Relaxed structures: amorphous Ag18Se69S13

A learned potential made each cell by melting and quenching, and DFT then relaxed it at 0 K.

A cell of the glass, with its volume free (18 Ag, 13 S and 69 Se atoms), relaxed in r2SCAN+rVV10:
100
Lattice="13.7503 0 0 0 13.7503 0 0 0 13.7503" pbc="T T T"
Se 5.9 13.251 0.034
Ag 5.44 2.389 0.073
Se 9.954 7.407 0.241
Ag 10.011 10.071 0.328
Se 9.507 3.497 0.44
Se 6.046 7.92 0.441
Se 7.241 10.005 0.55
Se 3.478 10.533 0.735
Se 3.618 5.6 0.92
Se 9.834 12.68 0.917
Se 1.497 6.635 1.184
Se 2.446 0.735 1.705
Se 8.28 6.578 1.674
Ag 12.022 7.538 1.669
S 3.903 2.34 1.988
Se 0.742 11.455 2.039
Se 5.821 13.014 2.38
Se 0.429 1.687 2.506
Ag 0.58 4.479 2.5
Ag 8.583 0.494 2.687
Se 6.821 10.755 2.778
Se 7.337 2.745 2.957
Se 11.875 4.992 3.126
Se 4.394 5.507 3.158
Se 12.603 11.96 3.32
Se 10.948 2.839 3.516
Se 13.582 8.269 3.503
Se 8.394 7.79 3.723
Ag 5.887 8.238 3.704
Se 3.376 8.531 3.928
Ag 5.197 1.913 4.123
S 2.648 4.356 4.095
Se 11.827 9.727 4.195
S 9.79 12.729 4.347
Se 8.735 3.915 4.478
Ag 8.924 10.415 4.551
Se 3.409 10.67 4.793
Se 0.806 1.668 4.87
Se 3.414 0.355 5.188
Ag 13.234 6.232 5.183
Se 6.802 5.449 5.417
Ag 0.354 12.88 5.415
Se 5.771 13.356 5.351
Ag 11.975 1.818 5.674
S 2.158 5.506 5.738
Se 10.496 7.477 5.993
Se 1.415 10.558 6.111
S 5.894 3.571 6.317
Se 9.95 13.741 6.287
Se 12.082 4.321 6.621
Se 5.165 10.389 6.707
Se 8.996 9.081 6.81
Se 4.855 8.113 6.918
Se 12.122 13.506 7.255
Se 2.597 3.978 7.359
Se 12.394 7.767 7.449
Ag 7.417 7.127 7.542
Se 12.482 10.166 7.469
Ag 4.073 0.283 7.62
Se 7.088 0.979 7.579
S 4.727 4.223 7.86
Ag 1.718 12.317 7.987
Se 9.124 3.831 8.353
S 13.324 4.276 8.428
Se 7.338 12.575 8.467
Se 1.09 0.994 8.715
Se 1.729 7.187 9.005
S 8.722 1.827 9.071
Se 4 7.413 9.105
Se 7.574 5.289 9.428
Se 10.168 11.795 9.503
Se 6.819 9.386 9.571
Se 12.163 10.494 9.793
Ag 3.095 2.144 9.881
Se 4.106 13.459 10.044
S 12.229 4.167 10.132
Se 2.247 10.933 10.256
Se 10.454 7.361 10.381
Se 0.893 9.016 10.455
Ag 4.532 9.854 10.545
Se 13.342 0.734 10.57
Se 6.367 12.895 10.605
Se 12.309 6.145 11.136
S 8.23 9.414 11.246
S 1.522 4.639 11.33
Se 8.761 6.02 11.356
S 9.097 11.283 11.353
Ag 7.806 1.192 11.524
S 4.644 3.25 11.459
Se 3.667 5.184 11.639
Se 0.961 1.159 12.406
Se 10.106 0.143 12.652
Se 7.593 3.45 12.806
Ag 1.196 8.21 12.924
Se 0.755 3.472 13.031
Se 3.995 8.775 12.995
Se 11.147 2.203 13.127
Se 3.723 12.388 13.128
Se 12.587 9.627 13.233
Se 13.615 11.68 13.606

A cell of the glass, with its volume free (18 Ag, 13 S and 69 Se atoms), relaxed in r2SCAN+rVV10:
100
Lattice="13.6274 0 0 0 13.6274 0 0 0 13.6274" pbc="T T T"
Ag 7.57 1.413 0.156
Se 9.296 10.971 0.29
Se 2.788 11.597 0.45
Se 12.418 6.094 0.691
S 6.785 8.146 0.697
Se 4.758 13.004 0.739
S 3.798 1.328 0.814
Se 4.924 4.743 0.757
Se 8.23 12.779 1.332
Se 8.654 7.179 1.464
Se 12.357 8.594 1.53
Se 7.878 5.031 2.006
Ag 0.892 5.337 1.956
Se 12.548 11.307 2.045
Se 11.042 2.448 2.051
Se 2.324 7.976 2.169
Se 0.841 1.305 2.301
S 6.841 2.11 2.425
Se 11.233 4.707 2.657
Ag 1.28 12.275 2.718
Se 4.252 6.756 3.011
Ag 4.398 2.383 3.163
Se 7.563 10.331 3.305
Se 5.232 10.368 3.255
S 12.649 1.679 3.456
Se 2.218 3.9 3.629
Se 11.373 7.84 3.556
S 2.086 9.662 3.558
Ag 8.953 12.916 3.833
Se 11.373 11.842 3.959
Se 8.21 1.797 4.071
Se 3.47 13.602 4.132
Se 7.254 5.177 4.289
Ag 13.031 4.257 4.545
S 3.241 5.65 4.614
Se 5.375 12.434 4.595
Se 12.983 6.887 4.94
Se 7.902 8.678 5.005
Ag 10.435 9.783 5.235
Se 9.176 5.696 5.518
S 5.078 2.882 5.649
Ag 0.868 8.981 5.617
Se 1.393 12.264 5.584
Se 1.04 0.967 6.132
Se 6.653 1.457 6.052
Se 10.202 3.589 6.144
Se 4.413 8.687 6.104
Se 8.933 12.016 6.326
S 11.501 0.802 6.534
Se 13.184 11.131 6.734
Se 0.811 4.382 6.84
Se 6.551 9.449 6.817
Ag 3.464 1.548 6.963
Se 10.983 8.193 7.375
Ag 6.464 12.186 7.412
Se 6.391 5.003 7.542
Se 9.902 0.012 7.709
Se 3.869 7.165 7.786
Ag 12.962 2.439 7.987
Se 9.24 3.1 8.233
Se 0.35 8.027 8.218
Se 4.232 13.01 8.526
Ag 1.4 0.306 8.671
Se 0.152 5.69 8.686
S 9.972 9.603 8.797
Se 7.909 6.473 8.875
Se 0.071 11.584 8.992
Se 5.598 3.621 9.193
Ag 10.811 6.279 9.193
Se 2.472 8.424 9.224
Se 11.063 3.744 9.567
S 3.546 4.477 9.625
Se 5.794 9.26 9.846
Ag 2.503 11.286 9.891
Se 7.593 11.368 9.934
Se 2.264 2.753 9.958
Se 5.121 0.546 10.361
Se 13.123 0.852 10.386
S 11.049 9.699 10.486
Se 6.994 6.64 10.989
Se 4.367 10.125 11.362
Se 6.408 12.459 11.513
Se 10.375 13.302 11.48
Se 8.908 1.51 11.584
Se 10.852 7.726 11.574
Se 13.273 7.207 11.884
Se 2.791 6.501 11.966
Se 0.56 9.388 12.056
Ag 3.035 1.837 12.2
Ag 10.686 3.218 12.2
Se 7.917 4.732 12.182
Se 1.848 12.634 12.172
Se 0.026 1.748 12.491
Se 6.011 3.389 12.641
S 13.004 3.833 12.56
Ag 13.039 11.59 12.645
Se 7.703 9.548 12.899
Ag 2.97 8.818 13.328
S 11.449 13.311 13.327
Se 2.721 4.743 13.463

A cell of the glass, with its volume free (18 Ag, 13 S and 69 Se atoms), relaxed in r2SCAN+rVV10:
100
Lattice="13.6879 0 0 0 13.6879 0 0 0 13.6879" pbc="T T T"
Se 10.735 2.762 0.127
Se 12.358 6.977 0.112
S 7.639 12.775 0.119
Se 13.25 3.106 0.206
Se 1.021 7.253 0.204
Ag 5.293 0.123 0.299
S 5.851 2.554 0.655
Se 5.337 7.708 0.734
Se 10.963 10.772 0.724
Ag 3.981 4.291 0.969
Se 9.478 4.605 0.96
Se 4.829 11.298 0.954
Se 2.995 1.033 1.112
S 9.327 9.57 1.329
Se 1.023 13.47 1.377
Se 1.844 5.8 1.833
Se 10.744 13.049 1.95
Se 5.727 5.795 2.084
Se 13.443 10.003 2.181
Ag 7.376 11.031 2.167
Se 7.193 2.669 2.378
Se 2.224 9.41 2.409
Ag 13.545 2.151 2.676
Ag 12.098 7.761 2.896
Ag 2.29 11.942 3.127
Se 9.006 12.851 3.441
Se 7.982 7.499 3.529
Se 2.156 3.037 3.563
Se 5.593 12.939 3.55
Se 2.045 7.487 3.733
Ag 3.54 0.885 3.762
Se 11.152 2.411 3.846
Se 6.325 9.152 3.794
Se 12.892 5.52 3.883
S 10.945 4.543 4.001
Se 9.798 8.903 4.044
Ag 4.602 7.025 4.179
Se 12.602 10.833 4.236
Se 6.034 2.134 4.346
Se 12.878 13.235 4.26
Se 5.44 4.45 5.202
Se 2.688 12.84 5.531
Se 1.434 3.721 5.733
Ag 10.124 12.439 5.693
Se 5.977 11.983 5.77
Se 1.447 9.581 5.891
Se 0.534 13.507 6.183
Se 8.328 4.405 6.361
S 13.19 8.458 6.417
Se 9.312 9.203 6.461
Ag 6.583 9.344 6.517
Se 11.126 1.843 6.573
Se 4.59 7.541 6.805
Se 2.832 2.472 7.087
Se 10.658 4.018 7.129
Se 13.677 6.489 7.061
Se 4.814 3.796 7.367
Se 5.839 13.598 7.423
Se 8.121 0.733 7.46
Se 3.055 9.235 7.509
Se 11.664 11.888 7.665
Se 9.738 7.324 7.839
S 7.98 5.994 7.859
Ag 3.871 5.971 8.779
S 6.025 10.328 8.868
Se 2.189 13.284 8.879
Ag 11.643 0.453 9.038
Se 9.917 11.074 9.051
Se 0.627 10.837 9.29
S 13.614 2.07 9.534
Se 0.472 7.048 9.463
Se 8.862 0.199 9.569
Ag 10.013 3.956 9.726
S 2.272 4.4 9.725
Se 12.793 8.892 9.693
S 6.764 3.186 9.784
Ag 4.29 11.932 9.819
Se 6.883 8.821 10.169
Se 4.789 2.341 10.62
Se 10.938 6.238 10.599
Se 5.652 6.761 10.636
Se 1.564 0.855 10.736
S 12.255 2.796 10.798
Se 2.255 10.085 10.811
Se 8.391 2.365 10.945
Se 5.414 0.227 11.254
Se 10.777 11.165 11.316
S 1.656 4.981 11.551
S 11.486 13.253 11.628
Ag 12.515 4.933 12.141
Se 9.369 7.155 12.097
Se 7.521 11.381 12.18
Ag 12.787 9.152 12.353
Se 4.178 6.958 12.521
Ag 0.206 13.067 12.502
Se 5.327 10.355 12.625
Se 8.114 5.351 12.895
Se 1.215 10.649 12.853
Se 2.196 3.341 13.018
Ag 9.717 0.37 13.246

A cell of the glass, with its volume free (18 Ag, 13 S and 69 Se atoms), relaxed in r2SCAN+rVV10:
100
Lattice="13.7223 0 0 0 13.7223 0 0 0 13.7223" pbc="T T T"
Se 2.971 5.269 0.096
Ag 9.621 10.049 0.353
S 5.803 11.186 0.437
Se 10.431 5.967 0.711
Ag 8.795 3.864 0.781
Ag 12.555 12.446 0.937
Se 8.744 7.616 1.02
Se 7.558 1.617 1.334
Se 1.394 11.725 1.385
Se 4.134 8.497 1.688
Se 7.608 10.924 1.795
Ag 6.522 5.538 1.916
Se 0.279 1.942 2.043
Se 5.431 2.535 2.031
Se 0.499 7.99 2.023
S 4.294 0.653 2.081
Se 3.983 6.175 2.091
Ag 12.069 9.518 2.11
Se 10.53 13.034 2.6
Se 1.879 3.517 2.693
Se 11.896 2.582 2.937
Ag 7.873 13.393 3.123
Ag 6.141 9.279 3.238
Ag 2.113 9.952 3.233
Se 8.486 4.62 3.318
Ag 10.897 5.93 3.337
Se 13.529 6.357 3.578
Se 10.14 10.295 3.623
Se 5.279 13.599 3.956
Se 4.529 11.352 4.159
Se 11.257 0.776 4.289
Se 0.006 11.477 4.339
Se 2.855 2.794 4.728
Se 9.647 8.11 4.668
Se 3.581 8.53 4.828
Se 1.367 13.548 4.768
S 7.385 7.915 4.943
Se 13.219 8.131 5.236
Se 5.972 3.59 5.413
Se 8.23 4.299 5.743
Se 11.426 4.588 5.663
S 8.172 12.584 5.654
Ag 10.335 11.438 6.087
Se 1.893 4.328 6.245
Ag 6.153 11.233 6.34
Se 12.842 11.013 6.407
Se 8.374 0.913 6.477
Se 13.045 2.263 6.522
S 0.886 0.338 6.748
Se 6.856 8.801 6.892
Se 2.837 8.696 7.057
Se 3.705 5.486 7.19
Se 0.029 6.968 7.188
Ag 10.315 8.399 7.227
Se 5.6 2.368 7.341
Se 2.217 10.967 7.278
Se 11.569 5.949 7.512
Se 4.258 12.139 7.893
Se 7.31 5.331 8.302
Se 9.448 10.609 8.444
S 9.371 0.889 8.475
Ag 8.876 3.296 8.606
Se 12.775 2.78 8.718
Se 4.35 3.862 8.82
Se 8.372 7.241 8.972
Se 12.482 8.929 9.14
Se 0.757 4.452 9.423
Ag 1.31 9.888 9.581
Se 11.221 10.79 9.943
Se 0.28 12.597 9.861
Se 2.188 0.217 10.113
Se 4.274 11.289 10.113
Se 6.074 9.851 10.182
Se 5.199 1.336 10.339
Ag 7.809 1.229 10.412
Se 12.274 0.194 10.733
S 9.92 4.434 10.751
S 9.815 6.416 10.776
Se 1.753 7.678 10.896
Ag 12.451 7.103 10.968
Se 7.79 11.276 11.196
S 3.974 7.549 11.25
S 0.664 4.008 11.539
Se 8.225 3.543 11.938
Se 4.367 5.463 11.931
S 13.223 10.459 12.398
Se 5.106 2.148 12.536
S 12.943 5.147 12.466
Se 6.404 12.573 12.544
Se 2.502 13.546 12.489
Se 10.46 12.169 12.81
Se 9.269 0.427 12.872
Se 13.026 0.938 12.892
Se 11.059 2.196 12.929
S 2.929 1.883 13.03
Ag 5.516 8.889 13.01
Se 11.818 8.895 13.153
Se 7.064 6.787 13.306
Ag 0.778 6.996 13.335
Se 1.497 10.181 13.281

A cell of the glass, with its volume free (18 Ag, 13 S and 69 Se atoms), relaxed in r2SCAN+rVV10:
100
Lattice="13.6855 0 0 0 13.6855 0 0 0 13.6855" pbc="T T T"
S 9.845 3.632 0.054
Se 7.981 4.809 0.143
S 9.665 11.06 0.337
Ag 3.315 11.439 0.288
Ag 2.443 4.033 0.372
Se 9.149 1.593 0.496
Se 4.536 8.687 0.729
Se 6.823 13.006 0.75
Se 12.318 1.52 1.337
Se 0.966 1.479 1.415
Se 0.234 4.988 1.421
Ag 7.794 9.704 1.579
Se 9.752 7.508 1.668
Ag 5.651 1.489 1.797
S 10.722 11.785 1.928
Se 4.318 3.721 2.331
Ag 0.754 7.252 2.357
Se 1.07 12.869 2.368
S 11.561 8.551 2.516
Se 6.022 5.281 2.579
S 6.743 11.796 2.57
Se 3.429 12.656 2.619
Ag 5.002 7.671 3.148
Se 10.978 4.429 3.229
Se 1.595 9.452 3.212
Se 7.777 1.85 3.328
S 10.759 10.291 3.315
Ag 8.364 4.361 3.392
Se 11.73 2.224 3.505
Se 8.496 6.931 3.554
Se 13.401 12.952 4.269
Ag 5.372 12.924 4.433
Se 2.901 6.858 4.487
Se 1.934 3.633 4.703
Se 7.853 9.845 4.771
Se 12.803 6.037 4.878
Se 5.55 9.621 4.932
Se 0.059 9.836 4.926
Se 6.09 1.951 5.02
Se 9.895 13.211 5.277
S 3.467 4.948 5.554
Se 13.674 4.183 5.963
Se 10.284 3.712 6.19
Se 7.785 12.811 6.235
Ag 0.368 0.641 6.335
Se 3.115 1.168 6.281
Se 0.139 8.03 6.477
Se 2.44 11.256 6.639
Se 10.327 6.019 6.66
Se 5.346 8.023 6.814
Se 10.756 10.035 6.772
Ag 2.713 7.956 6.86
Se 11.372 12.328 6.883
Se 4.238 12.868 6.95
Se 7.167 1.317 7.015
Se 8.055 6.045 7.321
Ag 8.265 10.223 7.433
S 0.949 11.998 7.99
S 12.786 1.815 8.13
Se 2.47 2.235 8.389
Se 10.184 3.073 8.516
Ag 12.435 9.171 8.503
Se 6.25 9.179 8.691
Se 7.913 4.03 8.789
Se 4.875 5.359 8.84
Se 0.207 5.947 8.779
Ag 8.592 7.984 9.19
S 4.329 1.966 9.522
Se 2.668 7.986 9.482
Ag 2.46 4.92 9.734
Ag 11.759 4.802 9.761
Se 7.759 12.151 9.767
Se 13.407 0.963 10.021
Se 3.405 10.278 9.965
Se 0.356 7.92 10.142
Se 1.308 11.182 10.239
Se 12.068 12.582 10.196
Se 4.228 13.595 10.3
Se 10.65 9.774 10.378
S 8.94 0.224 10.489
Se 7.4 1.851 10.575
Se 5.793 6.418 10.734
Se 9.957 6.427 10.831
Ag 7.931 4.717 11.289
Se 1.529 3.376 11.61
Se 7.246 10.726 11.642
Se 12.906 3.743 12.025
Se 10.962 8.207 12.045
Se 2.958 0.115 12.285
Se 12.723 12.787 12.555
Se 4.699 5.447 12.657
Ag 9.89 13.18 12.73
S 5.723 11.872 12.8
Se 1.453 9.929 12.947
Ag 6.661 2.483 12.979
S 12.987 5.634 13.19
Se 3.099 7.006 13.182
Se 4.053 1.876 13.463
Se 13.011 10.673 13.523
Se 6.61 8.172 13.558

A cell of the glass, with its volume free (18 Ag, 13 S and 69 Se atoms), relaxed in r2SCAN+rVV10:
100
Lattice="13.6664 0 0 0 13.6664 0 0 0 13.6664" pbc="T T T"
Se 0.813 6.42 0.213
Se 7.065 1.379 0.483
Se 7.914 4.75 0.7
Se 1.76 9.998 0.68
Se 13.635 8.517 0.793
S 11.641 13.045 1.01
Ag 1.71 0.982 1.058
Ag 11.522 3.551 1.077
S 3.965 13.452 1.198
Se 11.714 10.841 1.251
Ag 9.311 10.199 1.532
Se 4.728 5.32 1.844
Ag 2.542 3.807 1.978
Se 3.841 7.46 2.141
S 11.632 5.922 2.196
Se 7.537 8.546 2.17
Ag 9.225 6.498 2.535
Se 0.147 3.236 2.942
Se 8.97 12.799 3.044
Se 4.635 0.332 3.141
Ag 12.225 0.967 3.125
Se 0.795 13.215 3.075
S 4.412 2.521 3.324
S 10.268 2.542 3.261
Se 1.913 6.598 3.285
Se 8.363 1.47 3.556
Ag 6.412 3.796 3.715
Ag 12.051 10.416 3.835
Se 12.791 5.185 3.92
Se 0.992 10.097 4.14
Se 6.015 11.25 4.386
S 8.087 5.318 4.5
Se 10.504 8.374 4.554
Se 2.355 0.089 4.703
Se 10.668 12.621 4.673
Ag 1.923 2.747 4.975
Se 6.685 6.936 5.071
Se 1.668 8.009 5.144
Se 4.532 9.686 5.347
Ag 11.141 3.346 5.525
Se 8.723 9.501 5.64
Ag 2.694 11.41 6.038
Ag 13.521 11.553 6.02
Se 6.74 12.761 6.078
Se 11.698 7.192 6.167
Se 13.144 1.798 6.321
Se 2.463 4.878 6.275
Se 4.696 4.258 6.434
Se 9.745 11.392 6.578
Se 4.983 0.519 6.701
Se 9.746 5.126 6.925
Se 5.909 6.119 7.176
Se 12.411 13.431 7.339
Se 8.161 3.286 7.539
S 9.642 1.662 7.74
Ag 12.26 8.978 7.931
Se 5.793 10.182 7.86
S 3.799 12.813 8.116
S 13.117 4.956 8.206
Se 0.792 10.399 8.299
Se 2.123 0.511 8.442
Se 2.263 8.506 8.357
Se 13.634 2.879 8.466
Se 11.031 5.232 8.992
Se 7.812 13.151 9.161
Se 4.068 9.5 9.435
Se 10.302 9.799 9.587
S 3.761 3.416 9.682
Se 7.703 7.742 9.694
Se 10.421 1.636 9.781
Se 6.823 11.168 9.915
Se 2.786 5.333 9.964
Se 11.379 11.846 9.994
Se 6.956 2.177 10.411
Se 2.562 1.659 10.475
Se 8.513 5.732 10.522
Se 6.412 4.604 10.581
Se 13.416 8.048 10.694
Ag 5.405 7.482 10.772
Ag 13.643 11.039 10.849
Ag 9.38 13.283 11.236
Ag 5.054 12.398 11.39
Se 12.776 0.919 11.677
Se 13.218 6.123 11.803
S 3.579 6.268 11.854
Se 11.139 9.139 11.915
Se 2.567 12.499 11.906
Se 5.596 1.381 12.094
S 2.022 10.345 12.087
Se 13.22 3.067 12.673
Se 10.428 7.296 12.897
S 8.651 11.518 12.896
Se 9.496 3.926 12.966
Ag 5.638 5.276 13.015
Se 1.857 3.06 13.161
Se 5.377 9.739 13.153
Se 13.495 13.102 13.329
Se 9.173 1.368 13.353
Se 7.01 8.146 13.547
Se 6.642 11.8 13.644
